Relaxed crystal structures

PtPbSb (P2/m), relaxed in r2SCAN:
{"group": "P2/m", "cell": {"a": 5.598, "b": 4.047, "c": 6.672, "beta": 94.28}, "sites": [["Pt", "1a", 0, 0, 0], ["Pt", "1h", 0.5, 0.5, 0.5], ["Pb", "2m", 0.2218, 0, 0.6423], ["Sb", "2n", 0.292, 0.5, 0.1272]]}

PtPbBi (P2/m), relaxed in r2SCAN:
{"group": "P2/m", "cell": {"a": 5.814, "b": 4.076, "c": 6.779, "beta": 91.41}, "sites": [["Pt", "1a", 0, 0, 0], ["Pt", "1h", 0.5, 0.5, 0.5], ["Pb", "2m", 0.2193, 0, 0.6365], ["Bi", "2n", 0.2868, 0.5, 0.134]]}

PtGeBi (P2/m), relaxed in r2SCAN:
{"group": "P2/m", "cell": {"a": 5.311, "b": 3.912, "c": 6.585, "beta": 84.13}, "sites": [["Pt", "1a", 0, 0, 0], ["Pt", "1h", 0.5, 0.5, 0.5], ["Ge", "2m", 0.1949, 0, 0.6186], ["Bi", "2n", 0.2775, 0.5, 0.1538]]}

PtGeSb (P2/m), relaxed in r2SCAN:
{"group": "P2/m", "cell": {"a": 5.16, "b": 3.815, "c": 6.484, "beta": 87.88}, "sites": [["Pt", "1a", 0, 0, 0], ["Pt", "1h", 0.5, 0.5, 0.5], ["Ge", "2m", 0.1916, 0, 0.6246], ["Sb", "2n", 0.2921, 0.5, 0.1433]]}

PtGeAs (P2/m), relaxed in r2SCAN:
{"group": "P2/m", "cell": {"a": 4.97, "b": 3.655, "c": 6.167, "beta": 91.3}, "sites": [["Pt", "1a", 0, 0, 0], ["Pt", "1h", 0.5, 0.5, 0.5], ["Ge", "2m", 0.1911, 0, 0.6298], ["As", "2n", 0.309, 0.5, 0.1248]]}

PtSnBi (P2/m), relaxed in r2SCAN:
{"group": "P2/m", "cell": {"a": 5.608, "b": 3.967, "c": 6.8, "beta": 88.83}, "sites": [["Pt", "1a", 0, 0, 0], ["Pt", "1h", 0.5, 0.5, 0.5], ["Sn", "2m", 0.2065, 0, 0.6331], ["Bi", "2n", 0.2885, 0.5, 0.1423]]}
